Relaxed structures from a DFT study of these cases:
- the etch reaction ZnO(s) + 2 HCl(g) + 2 NH3(g) → ZnCl2(NH3)2(g) + H2O(g) of bulk ZnO (P63mc)
- the reaction Zn* + 2 HCl(g) + 2 NH3(g) → Zn vacancy holding 2 H + ZnCl2(NH3)2(g) at a top Zn atom (originally bonded to 3 O) on bare wurtzite ZnO(10-10)
- the reaction ZnCl2(NH3)2* + 2 H* (on O) → Zn vacancy holding 2 H + ZnCl2(NH3)2(g) at a top Zn atom (originally bonded to 3 O) on bare wurtzite ZnO(10-10)
- the reaction ZnCl2(NH3)* + NH3(g) → ZnCl2(NH3)2* at a top Zn atom (originally bonded to 3 O) on bare wurtzite ZnO(10-10)
- a top Zn atom (originally bonded to 3 O) carrying 2 Cl and 2 NH3 (the surface has 2 H on its O atoms) on bare wurtzite ZnO(10-10)
- a top Zn atom (originally bonded to 3 O) carrying 2 Cl and 1 NH3 (the surface has 2 H on its O atoms) on bare wurtzite ZnO(10-10)

They can include metastable forms and reference structures, such as a clean host or a free molecule. Learned potentials proposed many of the starting structures, and made any amorphous part.

A slab (Cl2H8N2O64Zn64), relaxed in r2SCAN+rVV10 with the first 64 atoms held:
140
Lattice="12.232 0 0 -5.4269 10.9622 0 0 0 30" pbc="T T F"
O 2.527 0.332 6
O 8.643 0.332 6
O 4.228 3.072 6
O 10.344 3.072 6
O -0.187 5.813 6
O 5.929 5.813 6
O 1.514 8.554 6
O 7.63 8.554 6
Zn 0.992 1.289 6.344
Zn 7.108 1.289 6.344
Zn 2.693 4.03 6.344
Zn 8.809 4.03 6.344
Zn -1.722 6.77 6.344
Zn 4.394 6.77 6.344
Zn -0.02 9.511 6.344
Zn 6.096 9.511 6.344
Zn 3.892 1.382 6.815
Zn 10.008 1.382 6.815
Zn -0.522 4.123 6.815
Zn 5.593 4.123 6.815
Zn 1.179 6.863 6.815
Zn 7.295 6.863 6.815
Zn -3.236 9.604 6.815
Zn 2.88 9.604 6.815
O 5.562 0.35 6.964
O 11.678 0.35 6.964
O 1.147 3.091 6.964
O 7.263 3.091 6.964
O 2.848 5.832 6.964
O 8.964 5.832 6.964
O -1.566 8.572 6.964
O 4.55 8.572 6.964
O 3.349 1.715 8.765
O 9.465 1.715 8.765
O -1.066 4.455 8.765
O 5.05 4.455 8.765
O 0.635 7.196 8.765
O 6.751 7.196 8.765
O -3.779 9.936 8.765
O 2.336 9.936 8.765
Zn 6.102 0.01 8.878
Zn 12.218 0.01 8.878
Zn 1.687 2.75 8.878
Zn 7.803 2.75 8.878
Zn 3.389 5.491 8.878
Zn 9.505 5.491 8.878
Zn -1.026 8.231 8.878
Zn 5.09 8.231 8.878
Zn 3.021 0.02 9.675
Zn 9.136 0.02 9.675
Zn 4.722 2.76 9.675
Zn 10.838 2.76 9.675
Zn 0.307 5.501 9.675
Zn 6.423 5.501 9.675
Zn 2.008 8.242 9.675
Zn 8.124 8.242 9.675
O 0.285 1.722 9.758
O 6.401 1.722 9.758
O 1.986 4.463 9.758
O 8.102 4.463 9.758
O -2.428 7.203 9.758
O 3.688 7.203 9.758
O -0.727 9.944 9.758
O 5.389 9.944 9.758
O 2.487 0.336 11.549
O 7.618 8.576 11.549
O 8.592 0.352 11.555
Zn 0.82 1.375 11.642
Zn 6.924 1.41 11.632
O 4.199 3.081 11.571
O 10.301 3.094 11.559
Zn 2.523 4.125 11.647
Zn 8.611 4.135 11.643
O -0.221 5.835 11.562
O 5.92 5.835 11.564
Zn -1.913 6.868 11.622
Zn 4.247 6.87 11.647
O 1.483 8.566 11.563
Zn -0.188 9.615 11.61
Zn 5.944 9.597 11.634
Zn 10.008 1.373 12.42
Zn -0.525 4.119 12.429
Zn 1.19 6.849 12.43
Zn 2.907 9.586 12.41
O 5.543 0.343 12.535
Zn 3.849 1.367 12.469
Zn 5.591 4.134 12.459
O 8.966 5.824 12.543
Zn 7.3 6.913 12.527
O -1.562 8.577 12.509
Zn -3.268 9.61 12.541
O 11.663 0.338 12.559
O 1.135 3.081 12.562
O 7.254 3.081 12.576
O 2.852 5.829 12.562
O 4.56 8.574 12.567
O 9.453 1.707 14.335
O 2.325 9.931 14.329
Zn 6.153 0.091 14.382
O 3.379 1.686 14.372
O 5.083 4.436 14.384
O -1.082 4.489 14.355
O 0.588 7.213 14.365
O 6.798 7.191 14.373
Zn -1.106 8.204 14.358
O -3.7 9.928 14.379
Zn 1.705 2.717 14.503
Zn 7.784 2.754 14.529
Zn 3.431 5.484 14.514
Zn 9.44 5.483 14.461
Zn 5.183 8.201 14.515
Zn -5.368 10.872 14.46
Zn -1.223 2.658 14.902
Zn 0.512 5.378 14.93
H -3.347 7.751 14.937
Zn 2.197 8.111 14.909
Zn 3.896 10.856 14.913
Zn 4.886 2.651 15.024
Zn 6.631 5.441 14.981
O -2.544 7.273 15.222
Zn 2.959 0.02 15.314
O 0.292 1.675 15.302
O 2.035 4.428 15.294
O 3.732 7.198 15.304
O -0.673 9.918 15.282
O 6.431 1.679 15.363
O 8.143 4.425 15.362
O 5.423 9.932 15.374
H -0.496 9.836 16.228
H 7.255 8.535 16.356
H -3.582 7.952 16.949
H -0.02 1.05 17.124
H 5.815 10.71 17.15
N 7.774 8.398 17.224
Cl 3.025 0.327 17.557
N 11.872 0.301 17.741
H 7.262 7.723 17.784
Zn -4.265 10.086 18.36
H 11.36 0.699 18.52
Cl -4.174 9.593 20.456

A slab (Cl2H8N2O64Zn64), relaxed in r2SCAN+rVV10 with the first 64 atoms held:
140
Lattice="12.232 0 0 -5.4269 10.9622 0 0 0 30" pbc="T T F"
O 2.527 0.332 6
O 8.643 0.332 6
O 4.228 3.072 6
O 10.344 3.072 6
O -0.187 5.813 6
O 5.929 5.813 6
O 1.514 8.554 6
O 7.63 8.554 6
Zn 0.992 1.289 6.344
Zn 7.108 1.289 6.344
Zn 2.693 4.03 6.344
Zn 8.809 4.03 6.344
Zn -1.722 6.77 6.344
Zn 4.394 6.77 6.344
Zn -0.02 9.511 6.344
Zn 6.096 9.511 6.344
Zn 3.892 1.382 6.815
Zn 10.008 1.382 6.815
Zn -0.522 4.123 6.815
Zn 5.593 4.123 6.815
Zn 1.179 6.863 6.815
Zn 7.295 6.863 6.815
Zn -3.236 9.604 6.815
Zn 2.88 9.604 6.815
O 5.562 0.35 6.964
O 11.678 0.35 6.964
O 1.147 3.091 6.964
O 7.263 3.091 6.964
O 2.848 5.832 6.964
O 8.964 5.832 6.964
O -1.566 8.572 6.964
O 4.55 8.572 6.964
O 3.349 1.715 8.765
O 9.465 1.715 8.765
O -1.066 4.455 8.765
O 5.05 4.455 8.765
O 0.635 7.196 8.765
O 6.751 7.196 8.765
O -3.779 9.936 8.765
O 2.336 9.936 8.765
Zn 6.102 0.01 8.878
Zn 12.218 0.01 8.878
Zn 1.687 2.75 8.878
Zn 7.803 2.75 8.878
Zn 3.389 5.491 8.878
Zn 9.505 5.491 8.878
Zn -1.026 8.231 8.878
Zn 5.09 8.231 8.878
Zn 3.021 0.02 9.675
Zn 9.136 0.02 9.675
Zn 4.722 2.76 9.675
Zn 10.838 2.76 9.675
Zn 0.307 5.501 9.675
Zn 6.423 5.501 9.675
Zn 2.008 8.242 9.675
Zn 8.124 8.242 9.675
O 0.285 1.722 9.758
O 6.401 1.722 9.758
O 1.986 4.463 9.758
O 8.102 4.463 9.758
O -2.428 7.203 9.758
O 3.688 7.203 9.758
O -0.727 9.944 9.758
O 5.389 9.944 9.758
O 10.29 3.105 11.527
O -0.222 5.819 11.544
O 1.482 8.579 11.53
O 2.495 0.327 11.565
O 8.59 0.358 11.559
Zn 0.834 1.381 11.632
Zn 6.896 1.394 11.635
O 4.203 3.048 11.575
Zn 2.532 4.102 11.631
Zn 8.634 4.163 11.632
O 5.951 5.874 11.619
Zn -1.889 6.852 11.627
Zn 4.239 6.867 11.629
O 7.6 8.558 11.589
Zn 5.94 9.617 11.62
Zn -0.198 9.609 11.653
Zn 10 1.402 12.399
Zn -0.478 4.09 12.411
Zn 1.203 6.839 12.409
Zn -3.182 9.574 12.431
Zn 2.86 9.599 12.428
O 11.657 0.357 12.531
Zn 3.843 1.356 12.542
O 1.172 3.056 12.546
O 7.231 3.126 12.517
Zn 5.544 4.156 12.455
O 2.876 5.806 12.509
O 4.557 8.577 12.539
O 5.54 0.352 12.557
O 8.928 5.858 12.582
Zn 7.293 6.926 12.624
O -1.559 8.523 12.561
O -1.166 4.329 14.215
O 0.773 7.304 14.243
O 9.417 1.753 14.317
O -3.789 9.87 14.331
O 2.301 9.933 14.342
Zn 12.215 0.024 14.436
O 3.253 1.684 14.428
Zn 7.712 2.696 14.365
O 4.946 4.412 14.358
Zn -2.689 5.563 14.405
Zn 5.161 8.236 14.413
Zn 3.213 5.459 14.489
Zn -0.97 8.247 14.489
Zn 0.592 10.941 14.51
Zn 1.636 2.838 14.556
H -4.04 8.978 14.623
O 6.918 7.276 14.652
Zn -1.195 2.606 14.91
Zn 2.322 8.099 14.924
Zn 3.799 10.928 14.89
Zn 4.82 2.595 14.994
Zn 0.106 5.621 15.121
O 8.027 4.501 15.227
Zn 6.208 5.523 15.226
O -0.824 9.95 15.248
O 5.349 9.976 15.227
O 0.314 1.66 15.315
O 6.413 1.703 15.314
O 1.707 4.606 15.252
O 3.86 7.12 15.268
Zn 3.036 0.002 15.496
O -1.572 6.678 15.46
H 8.154 4.382 16.178
Zn 7.318 7.667 16.63
H -2.362 7.283 16.655
H 5.782 9.616 16.798
N -3.062 7.723 17.333
Cl 6.295 5.736 17.53
H -2.791 8.693 17.511
N 6.353 9.16 17.542
Cl 2.28 0.097 17.578
H 7.021 9.854 17.883
H -3.01 7.23 18.218
H 5.761 8.847 18.301

A slab (Cl2H8N2O64Zn64), relaxed in r2SCAN+rVV10 with the first 64 atoms held:
140
Lattice="12.232 0 0 -5.4269 10.9622 0 0 0 30" pbc="T T F"
O 2.527 0.332 6
O 8.643 0.332 6
O 4.228 3.072 6
O 10.344 3.072 6
O -0.187 5.813 6
O 5.929 5.813 6
O 1.514 8.554 6
O 7.63 8.554 6
Zn 0.992 1.289 6.344
Zn 7.108 1.289 6.344
Zn 2.693 4.03 6.344
Zn 8.809 4.03 6.344
Zn -1.722 6.77 6.344
Zn 4.394 6.77 6.344
Zn -0.02 9.511 6.344
Zn 6.096 9.511 6.344
Zn 3.892 1.382 6.815
Zn 10.008 1.382 6.815
Zn -0.522 4.123 6.815
Zn 5.593 4.123 6.815
Zn 1.179 6.863 6.815
Zn 7.295 6.863 6.815
Zn -3.236 9.604 6.815
Zn 2.88 9.604 6.815
O 5.562 0.35 6.964
O 11.678 0.35 6.964
O 1.147 3.091 6.964
O 7.263 3.091 6.964
O 2.848 5.832 6.964
O 8.964 5.832 6.964
O -1.566 8.572 6.964
O 4.55 8.572 6.964
O 3.349 1.715 8.765
O 9.465 1.715 8.765
O -1.066 4.455 8.765
O 5.05 4.455 8.765
O 0.635 7.196 8.765
O 6.751 7.196 8.765
O -3.779 9.936 8.765
O 2.336 9.936 8.765
Zn 6.102 0.01 8.878
Zn 12.218 0.01 8.878
Zn 1.687 2.75 8.878
Zn 7.803 2.75 8.878
Zn 3.389 5.491 8.878
Zn 9.505 5.491 8.878
Zn -1.026 8.231 8.878
Zn 5.09 8.231 8.878
Zn 3.021 0.02 9.675
Zn 9.136 0.02 9.675
Zn 4.722 2.76 9.675
Zn 10.838 2.76 9.675
Zn 0.307 5.501 9.675
Zn 6.423 5.501 9.675
Zn 2.008 8.242 9.675
Zn 8.124 8.242 9.675
O 0.285 1.722 9.758
O 6.401 1.722 9.758
O 1.986 4.463 9.758
O 8.102 4.463 9.758
O -2.428 7.203 9.758
O 3.688 7.203 9.758
O -0.727 9.944 9.758
O 5.389 9.944 9.758
O 8.594 0.34 11.556
O 2.489 0.353 11.556
Zn 0.818 1.399 11.64
Zn 6.91 1.38 11.649
O 4.204 3.076 11.572
O 10.307 3.089 11.561
Zn 2.538 4.134 11.641
Zn 8.614 4.117 11.632
O -0.213 5.827 11.559
O 5.926 5.854 11.578
Zn -1.898 6.849 11.618
Zn 4.239 6.882 11.644
O 1.486 8.565 11.563
O 7.599 8.579 11.553
Zn -0.184 9.614 11.628
Zn 5.922 9.611 11.633
Zn 9.984 1.378 12.435
Zn -0.503 4.104 12.422
Zn 5.602 4.131 12.439
Zn 1.183 6.856 12.444
Zn -3.225 9.602 12.416
O 11.66 0.354 12.536
Zn 3.88 1.36 12.487
O 1.161 3.091 12.547
O 8.957 5.818 12.519
Zn 7.31 6.911 12.531
O -1.579 8.557 12.507
Zn 2.882 9.596 12.455
O 5.548 0.325 12.564
O 7.253 3.073 12.551
O 2.854 5.838 12.554
O 4.558 8.578 12.574
O 9.426 1.695 14.348
O -1.051 4.482 14.333
O -3.792 9.95 14.329
O 3.34 1.661 14.374
O 5.093 4.464 14.364
Zn 9.47 5.404 14.4
O 0.582 7.214 14.361
O 6.91 7.279 14.432
Zn -1.106 8.274 14.404
O 2.295 9.931 14.36
Zn 12.163 0.076 14.47
Zn 1.707 2.746 14.505
Zn 7.739 2.723 14.512
Zn 3.434 5.508 14.498
Zn 5.194 8.217 14.496
Zn 0.584 10.937 14.523
H -4.122 9.09 14.643
Zn -1.291 2.686 14.946
Zn 0.52 5.387 14.934
Zn 6.635 5.473 14.94
Zn 2.182 8.11 14.94
Zn 4.858 2.662 14.982
Zn 3.845 10.852 14.975
H -3.385 7.454 15.138
O 6.381 1.668 15.321
O 0.264 1.759 15.251
O 8.123 4.417 15.303
O 2.057 4.453 15.296
O -2.471 7.144 15.253
O 3.754 7.218 15.29
O 5.421 9.949 15.343
Zn 3.093 0.004 15.415
O -0.782 9.881 15.352
H 7.199 7.858 16.717
H 6.467 9.3 16.844
H -1.976 7.629 17.147
H -1.19 9.053 17.182
N 7.056 8.632 17.364
Cl 2.278 0.53 17.45
N -1.788 8.436 17.744
H 6.493 8.275 18.133
Zn -3.506 9.371 18.314
H -1.287 8.141 18.575
Cl -3.889 9.156 20.433

A slab (Cl2H8N2O64Zn64), relaxed in r2SCAN+rVV10 with the first 64 atoms held:
140
Lattice="12.232 0 0 -5.4269 10.9622 0 0 0 30" pbc="T T F"
O 2.527 0.332 6
O 8.643 0.332 6
O 4.228 3.072 6
O 10.344 3.072 6
O -0.187 5.813 6
O 5.929 5.813 6
O 1.514 8.554 6
O 7.63 8.554 6
Zn 0.992 1.289 6.344
Zn 7.108 1.289 6.344
Zn 2.693 4.03 6.344
Zn 8.809 4.03 6.344
Zn -1.722 6.77 6.344
Zn 4.394 6.77 6.344
Zn -0.02 9.511 6.344
Zn 6.096 9.511 6.344
Zn 3.892 1.382 6.815
Zn 10.008 1.382 6.815
Zn -0.522 4.123 6.815
Zn 5.593 4.123 6.815
Zn 1.179 6.863 6.815
Zn 7.295 6.863 6.815
Zn -3.236 9.604 6.815
Zn 2.88 9.604 6.815
O 5.562 0.35 6.964
O 11.678 0.35 6.964
O 1.147 3.091 6.964
O 7.263 3.091 6.964
O 2.848 5.832 6.964
O 8.964 5.832 6.964
O -1.566 8.572 6.964
O 4.55 8.572 6.964
O 3.349 1.715 8.765
O 9.465 1.715 8.765
O -1.066 4.455 8.765
O 5.05 4.455 8.765
O 0.635 7.196 8.765
O 6.751 7.196 8.765
O -3.779 9.936 8.765
O 2.336 9.936 8.765
Zn 6.102 0.01 8.878
Zn 12.218 0.01 8.878
Zn 1.687 2.75 8.878
Zn 7.803 2.75 8.878
Zn 3.389 5.491 8.878
Zn 9.505 5.491 8.878
Zn -1.026 8.231 8.878
Zn 5.09 8.231 8.878
Zn 3.021 0.02 9.675
Zn 9.136 0.02 9.675
Zn 4.722 2.76 9.675
Zn 10.838 2.76 9.675
Zn 0.307 5.501 9.675
Zn 6.423 5.501 9.675
Zn 2.008 8.242 9.675
Zn 8.124 8.242 9.675
O 0.285 1.722 9.758
O 6.401 1.722 9.758
O 1.986 4.463 9.758
O 8.102 4.463 9.758
O -2.428 7.203 9.758
O 3.688 7.203 9.758
O -0.727 9.944 9.758
O 5.389 9.944 9.758
O 7.614 8.565 11.547
O 2.487 0.332 11.551
O 8.595 0.357 11.557
Zn 0.817 1.376 11.646
Zn 6.929 1.415 11.634
O 4.196 3.071 11.574
O 10.301 3.096 11.559
Zn 2.524 4.126 11.643
Zn 8.614 4.136 11.643
O -0.219 5.832 11.566
O 5.926 5.832 11.569
Zn -1.909 6.865 11.619
Zn 4.25 6.862 11.639
O 1.485 8.569 11.564
Zn -0.184 9.619 11.607
Zn 5.946 9.599 11.632
Zn 10.015 1.375 12.43
Zn -0.528 4.115 12.44
Zn 5.589 4.128 12.45
Zn 1.193 6.851 12.428
Zn 2.909 9.594 12.415
O 5.543 0.347 12.535
O 11.664 0.334 12.548
Zn 3.842 1.36 12.48
O 8.97 5.827 12.549
Zn 7.302 6.913 12.541
O -1.556 8.576 12.507
O 4.556 8.567 12.549
Zn -3.272 9.603 12.533
O 1.14 3.087 12.553
O 7.256 3.086 12.582
O 2.854 5.83 12.558
O 9.454 1.733 14.337
Zn -1.082 8.221 14.344
O 2.321 9.936 14.334
Zn 6.151 0.097 14.38
O 3.374 1.658 14.395
O 5.067 4.416 14.376
O -1.09 4.486 14.368
O 0.6 7.216 14.371
O 6.794 7.17 14.392
O -3.711 9.87 14.372
Zn 1.708 2.72 14.497
Zn 7.791 2.768 14.538
Zn 3.429 5.487 14.507
Zn 9.434 5.486 14.458
Zn 5.179 8.202 14.475
Zn -5.362 10.862 14.47
Zn -1.199 2.641 14.932
Zn 0.51 5.372 14.918
Zn 2.218 8.115 14.906
Zn 3.878 10.892 14.932
Zn 4.882 2.633 15.019
Zn 6.606 5.413 14.974
H -3.287 7.806 15.032
Zn 2.905 0 15.324
O 0.316 1.657 15.252
O 2.038 4.432 15.289
O 3.746 7.194 15.307
O -2.499 7.272 15.257
O -0.687 9.937 15.287
O 5.395 9.936 15.312
O 6.438 1.682 15.367
O 8.14 4.442 15.382
H -0.502 9.869 16.232
H 7.208 7.989 16.359
H 6.347 9.295 16.734
H -2.319 7.411 17.119
N 6.937 8.562 17.164
Cl 2.795 0.08 17.59
H 6.31 8 17.733
N -2.396 7.664 18.115
Zn -3.794 9.163 18.369
H -1.487 7.941 18.467
H -2.672 6.84 18.639
Cl -4.41 9.302 20.436

A slab (Cl2H8N2O64Zn64), relaxed in r2SCAN+rVV10 with the first 64 atoms held:
140
Lattice="12.232 0 0 -5.4269 10.9622 0 0 0 30" pbc="T T F"
O 2.527 0.332 6
O 8.643 0.332 6
O 4.228 3.072 6
O 10.344 3.072 6
O -0.187 5.813 6
O 5.929 5.813 6
O 1.514 8.554 6
O 7.63 8.554 6
Zn 0.992 1.289 6.344
Zn 7.108 1.289 6.344
Zn 2.693 4.03 6.344
Zn 8.809 4.03 6.344
Zn -1.722 6.77 6.344
Zn 4.394 6.77 6.344
Zn -0.02 9.511 6.344
Zn 6.096 9.511 6.344
Zn 3.892 1.382 6.815
Zn 10.008 1.382 6.815
Zn -0.522 4.123 6.815
Zn 5.593 4.123 6.815
Zn 1.179 6.863 6.815
Zn 7.295 6.863 6.815
Zn -3.236 9.604 6.815
Zn 2.88 9.604 6.815
O 5.562 0.35 6.964
O 11.678 0.35 6.964
O 1.147 3.091 6.964
O 7.263 3.091 6.964
O 2.848 5.832 6.964
O 8.964 5.832 6.964
O -1.566 8.572 6.964
O 4.55 8.572 6.964
O 3.349 1.715 8.765
O 9.465 1.715 8.765
O -1.066 4.455 8.765
O 5.05 4.455 8.765
O 0.635 7.196 8.765
O 6.751 7.196 8.765
O -3.779 9.936 8.765
O 2.336 9.936 8.765
Zn 6.102 0.01 8.878
Zn 12.218 0.01 8.878
Zn 1.687 2.75 8.878
Zn 7.803 2.75 8.878
Zn 3.389 5.491 8.878
Zn 9.505 5.491 8.878
Zn -1.026 8.231 8.878
Zn 5.09 8.231 8.878
Zn 3.021 0.02 9.675
Zn 9.136 0.02 9.675
Zn 4.722 2.76 9.675
Zn 10.838 2.76 9.675
Zn 0.307 5.501 9.675
Zn 6.423 5.501 9.675
Zn 2.008 8.242 9.675
Zn 8.124 8.242 9.675
O 0.285 1.722 9.758
O 6.401 1.722 9.758
O 1.986 4.463 9.758
O 8.102 4.463 9.758
O -2.428 7.203 9.758
O 3.688 7.203 9.758
O -0.727 9.944 9.758
O 5.389 9.944 9.758
O 8.599 0.355 11.549
O 7.614 8.56 11.545
O 2.5 0.331 11.561
Zn 0.835 1.381 11.634
Zn 6.928 1.394 11.623
O 4.18 3.099 11.551
O 10.304 3.076 11.565
Zn 8.632 4.133 11.625
O -0.219 5.829 11.567
O 5.914 5.832 11.561
Zn -1.904 6.876 11.644
Zn 4.236 6.86 11.634
O 1.49 8.583 11.565
Zn -0.198 9.613 11.624
Zn 5.95 9.594 11.619
Zn 2.501 4.142 11.656
Zn 10.006 1.354 12.448
Zn -0.538 4.117 12.444
Zn 1.174 6.874 12.444
Zn 2.901 9.615 12.448
O 11.669 0.331 12.543
O 5.547 0.357 12.538
Zn 3.867 1.402 12.461
O 7.244 3.092 12.538
Zn 5.561 4.132 12.461
Zn 7.313 6.89 12.516
O 4.557 8.578 12.543
Zn -3.255 9.57 12.517
O 1.126 3.08 12.567
O 2.842 5.845 12.567
O 8.972 5.805 12.557
O -1.545 8.567 12.557
O 9.451 1.699 14.339
O 2.346 9.959 14.341
Zn 0.129 0.01 14.393
Zn 6.079 0.01 14.403
O 3.388 1.719 14.363
Zn 7.791 2.768 14.402
O 5.065 4.42 14.364
O -1.12 4.486 14.369
O 0.586 7.234 14.369
O 6.793 7.158 14.358
Zn 5.151 8.101 14.393
O -3.725 9.918 14.359
Zn 1.696 2.723 14.521
Zn 3.415 5.492 14.521
Zn 9.416 5.509 14.489
Zn -1.084 8.3 14.489
Zn -1.235 2.658 14.933
Zn 0.47 5.401 14.914
Zn 2.174 8.146 14.933
Zn 6.589 5.421 14.97
Zn -2.259 10.872 14.972
H -3.314 7.752 15.173
Zn 9.134 0.024 15.26
O 0.282 1.685 15.31
O 6.437 1.698 15.325
Zn 4.737 2.752 15.3
O 1.999 4.453 15.275
O -2.493 7.241 15.275
O 3.718 7.219 15.311
O 5.405 9.932 15.256
O 8.11 4.392 15.405
O -0.662 9.965 15.405
H 5.641 9.787 16.18
H 7.899 3.739 17.051
H -0.163 10.44 17.052
Zn 6.653 1.564 17.255
Cl 8.809 0.237 17.497
Cl 4.419 2.939 17.543
N 7.622 3.208 17.908
N 0.196 10.92 17.908
H 8.458 3.01 18.445
H 0.756 10.259 18.433
H 4.823 0.23 18.468
H 7.012 3.804 18.456

A slab (Cl2H8N2O64Zn64), relaxed in r2SCAN+rVV10 with the first 64 atoms held:
140
Lattice="12.232 0 0 -5.4269 10.9622 0 0 0 30" pbc="T T F"
O 2.527 0.332 6
O 8.643 0.332 6
O 4.228 3.072 6
O 10.344 3.072 6
O -0.187 5.813 6
O 5.929 5.813 6
O 1.514 8.554 6
O 7.63 8.554 6
Zn 0.992 1.289 6.344
Zn 7.108 1.289 6.344
Zn 2.693 4.03 6.344
Zn 8.809 4.03 6.344
Zn -1.722 6.77 6.344
Zn 4.394 6.77 6.344
Zn -0.02 9.511 6.344
Zn 6.096 9.511 6.344
Zn 3.892 1.382 6.815
Zn 10.008 1.382 6.815
Zn -0.522 4.123 6.815
Zn 5.593 4.123 6.815
Zn 1.179 6.863 6.815
Zn 7.295 6.863 6.815
Zn -3.236 9.604 6.815
Zn 2.88 9.604 6.815
O 5.562 0.35 6.964
O 11.678 0.35 6.964
O 1.147 3.091 6.964
O 7.263 3.091 6.964
O 2.848 5.832 6.964
O 8.964 5.832 6.964
O -1.566 8.572 6.964
O 4.55 8.572 6.964
O 3.349 1.715 8.765
O 9.465 1.715 8.765
O -1.066 4.455 8.765
O 5.05 4.455 8.765
O 0.635 7.196 8.765
O 6.751 7.196 8.765
O -3.779 9.936 8.765
O 2.336 9.936 8.765
Zn 6.102 0.01 8.878
Zn 12.218 0.01 8.878
Zn 1.687 2.75 8.878
Zn 7.803 2.75 8.878
Zn 3.389 5.491 8.878
Zn 9.505 5.491 8.878
Zn -1.026 8.231 8.878
Zn 5.09 8.231 8.878
Zn 3.021 0.02 9.675
Zn 9.136 0.02 9.675
Zn 4.722 2.76 9.675
Zn 10.838 2.76 9.675
Zn 0.307 5.501 9.675
Zn 6.423 5.501 9.675
Zn 2.008 8.242 9.675
Zn 8.124 8.242 9.675
O 0.285 1.722 9.758
O 6.401 1.722 9.758
O 1.986 4.463 9.758
O 8.102 4.463 9.758
O -2.428 7.203 9.758
O 3.688 7.203 9.758
O -0.727 9.944 9.758
O 5.389 9.944 9.758
O 8.599 0.356 11.549
O 7.613 8.561 11.545
O 2.5 0.331 11.561
Zn 0.834 1.381 11.634
Zn 6.928 1.394 11.623
O 4.18 3.098 11.551
O 10.304 3.076 11.565
Zn 8.633 4.132 11.625
O -0.219 5.83 11.567
O 5.914 5.833 11.561
Zn -1.905 6.876 11.644
Zn 4.236 6.861 11.634
O 1.49 8.583 11.565
Zn -0.198 9.612 11.624
Zn 5.95 9.593 11.619
Zn 2.502 4.142 11.655
Zn 10.005 1.354 12.448
Zn -0.537 4.117 12.445
Zn 1.173 6.875 12.445
Zn 2.901 9.616 12.449
O 11.669 0.331 12.543
O 5.546 0.357 12.538
Zn 3.867 1.402 12.461
O 7.244 3.092 12.538
Zn 5.562 4.132 12.46
Zn 7.313 6.89 12.516
O 4.556 8.578 12.544
Zn -3.255 9.571 12.517
O 1.127 3.081 12.566
O 2.842 5.845 12.566
O 8.972 5.805 12.556
O -1.546 8.567 12.557
O 9.451 1.698 14.34
O 2.346 9.959 14.341
Zn 0.128 0.01 14.394
Zn 6.078 0.009 14.403
O 3.387 1.719 14.363
Zn 7.791 2.767 14.403
O 5.064 4.421 14.363
O -1.121 4.486 14.369
O 0.586 7.234 14.37
O 6.793 7.158 14.358
Zn 5.151 8.101 14.394
O -3.725 9.918 14.359
Zn 1.695 2.724 14.519
Zn 3.413 5.493 14.519
Zn 9.414 5.509 14.489
Zn -1.084 8.3 14.489
Zn -1.235 2.657 14.934
Zn 0.469 5.402 14.916
Zn 2.174 8.147 14.934
Zn 6.589 5.422 14.97
Zn -2.26 10.872 14.972
H -3.314 7.752 15.173
Zn 9.132 0.025 15.263
O 0.282 1.685 15.31
O 6.436 1.698 15.324
Zn 4.737 2.753 15.294
O 1.998 4.453 15.275
O -2.492 7.241 15.275
O 3.718 7.219 15.311
O 5.404 9.932 15.257
O 8.109 4.392 15.404
O -0.663 9.965 15.405
H 5.64 9.787 16.181
H -0.16 10.437 17.05
H 7.905 3.735 17.051
Zn 6.637 1.573 17.257
Cl 8.807 0.23 17.498
Cl 4.428 2.94 17.542
N 7.636 3.2 17.907
N 0.2 10.915 17.907
H 8.479 2.982 18.426
H 0.771 10.256 18.423
H 4.827 0.211 18.475
H 7.047 3.801 18.474
